Relaxed structures: Fm-3m CeO2(111) on R-3m Bi2Te3(0001)

4 cells of CeO2(111) on 3 of Bi2Te3(0001), with [1-10] along [10-10]; the film is strained by −0.8% and −0.8% in the plane and +1.1% along its normal. The learned potential PET-MAD placed the film on the substrate, for up to three pairs of terminations. DFT then relaxed up to 6 Å on each side of the interface, with the rest of the substrate held and the rest of the film rigid, and the same atoms of each slab alone.

The strained slab of Fm-3m CeO2(111) alone (24 Ce and 48 O atoms), relaxed in r2SCAN+rVV10:
72
Lattice="0 7.6092 0 -6.5898 -3.8046 0 0 0 30.72" pbc="T T F"
O -5.088 -0.479 6.704
O -1.793 1.426 6.704
O -5.091 3.327 6.703
O -1.793 5.227 6.704
Ce -3.99 1.425 7.482
Ce -0.696 3.327 7.481
Ce -3.991 5.23 7.481
Ce -0.694 7.131 7.481
O -6.186 -2.381 8.281
O -2.892 -0.477 8.28
O -6.186 1.425 8.281
O -2.893 3.327 8.281
O -3.99 1.424 9.812
O -0.696 3.327 9.812
O -3.989 5.23 9.812
O -0.695 7.131 9.812
Ce -6.187 -2.38 10.618
Ce -2.891 -0.478 10.617
Ce -6.187 1.424 10.618
Ce -2.892 3.327 10.617
O -5.089 -0.478 11.412
O -1.793 1.425 11.412
O -5.088 3.327 11.411
O -1.793 5.229 11.412
O -6.186 -2.38 12.986
O -2.892 -0.478 12.986
O -6.186 1.424 12.986
O -2.892 3.327 12.986
Ce -5.088 -0.479 13.78
Ce -1.793 1.424 13.78
Ce -5.088 3.326 13.78
Ce -1.793 5.228 13.78
O -3.99 1.423 14.574
O -0.695 3.326 14.574
O -3.99 5.228 14.574
O -0.695 7.13 14.574
O -5.088 -0.478 16.149
O -1.793 1.425 16.149
O -5.088 3.327 16.149
O -1.793 5.229 16.149
Ce -3.99 1.424 16.943
Ce -0.695 3.326 16.943
Ce -3.99 5.228 16.943
Ce -0.695 7.131 16.943
O -6.187 -2.381 17.737
O -2.892 -0.479 17.737
O -6.187 1.423 17.737
O -2.892 3.326 17.737
O -3.99 1.423 19.304
O -0.695 3.325 19.304
O -3.99 5.228 19.304
O -0.695 7.13 19.304
Ce -6.188 -2.381 20.089
Ce -2.893 -0.479 20.089
Ce -6.188 1.423 20.089
Ce -2.893 3.325 20.089
O -5.087 -0.481 20.897
O -1.792 1.422 20.897
O -5.087 3.324 20.897
O -1.792 5.226 20.897
O -6.185 -2.382 22.434
O -2.89 -0.48 22.434
O -6.185 1.422 22.434
O -2.89 3.325 22.434
Ce -5.086 -0.483 23.239
Ce -1.791 1.42 23.239
Ce -5.086 3.322 23.239
Ce -1.791 5.224 23.239
O -3.988 1.42 24.014
O -0.693 3.323 24.014
O -3.988 5.225 24.014
O -0.693 7.127 24.014
